Monoclinic Na2Sc2S3Te from first principles

Na2Sc2S3Te was modelled from Na2Al2S3Te (C2; itself a constructed crystal) by replacing Al by Sc.

Method
We optimised the atoms and lattice with plane-wave PBEsol in our DFT code, keeping the symmetry. We then ran the hybrid HSE06 (our DFT code) and Hartree-Fock+SOC (our DFT code) on the result.

Computing times, on virtual CPUs of a shared AMD EPYC server
Method | k-points | One run
PBEsol (our DFT code) | 5×5×4 | 34 s on 1 CPU
r2SCAN (our DFT code) | 5×5×4 | 49 s on 1 CPU
TASK (VASP) | 5×5×4 | not given
HSE06 (our DFT code) | 3×3×2 | 42 s on 1 CPU
Hartree-Fock+SOC (our DFT code) | 3×3×2 | 7.1 min on 2 CPUs
One run is the wall time to compute the 8-atom cell from scratch, at fixed geometry with those k-points, plus any analysis of its bands, orbitals and charges, which differs between methods.

The formation energy's elemental references include the S8 molecule. Hartree-Fock is exact exchange with no correlation, and so no screening. Hartree-Fock typically makes a semiconductor's gap 5.9 eV too wide.

Structure
The crystal is monoclinic, C2 (No. 5), with a = 11.274 Å, b = 6.834 Å, c = 6.929 Å, β = 127.9°. Its sites are Na 4c (0.1600, 0.012, 0.436); Sc 4c (0.3567, 0.056, 0.127); S 2b (0, 0.747, 1/2), 4c (0.2456, 0.792, 0.201); Te 2a (0, 0.312, 0). Na has 3 S at 2.78 to 2.80 and 1 Te at 3.14 Å; Sc has 3 S at 2.42 and 1 Te at 2.81 Å.

Stability
At 0 K, PBEsol finds it unstable against strain.

Properties
Property | Method and value
Band gap (eV) | PBEsol gives 2.36, HSE06 gives 3.38, Hartree-Fock+SOC gives 9.51
Formation energy (eV/atom) | PBEsol gives −1.398
Volume per atom (Å³) | PBEsol gives 26.34
Mean static permittivity | PBEsol gives 11.1
Long-wavelength refractive index | PBEsol gives 2.33

In PBEsol the gap is indirect; the valence edge is mainly Te p and S p; the conduction edge is mainly Sc d. r2SCAN in our DFT code disagrees on the volume per atom, giving 28.43 Å³. LDA in the program GPAW has no result, as it relaxes the crystal to another structure. Local-orbital LDA in the program SIESTA has no result, as its relaxation didn't settle in 14 steps.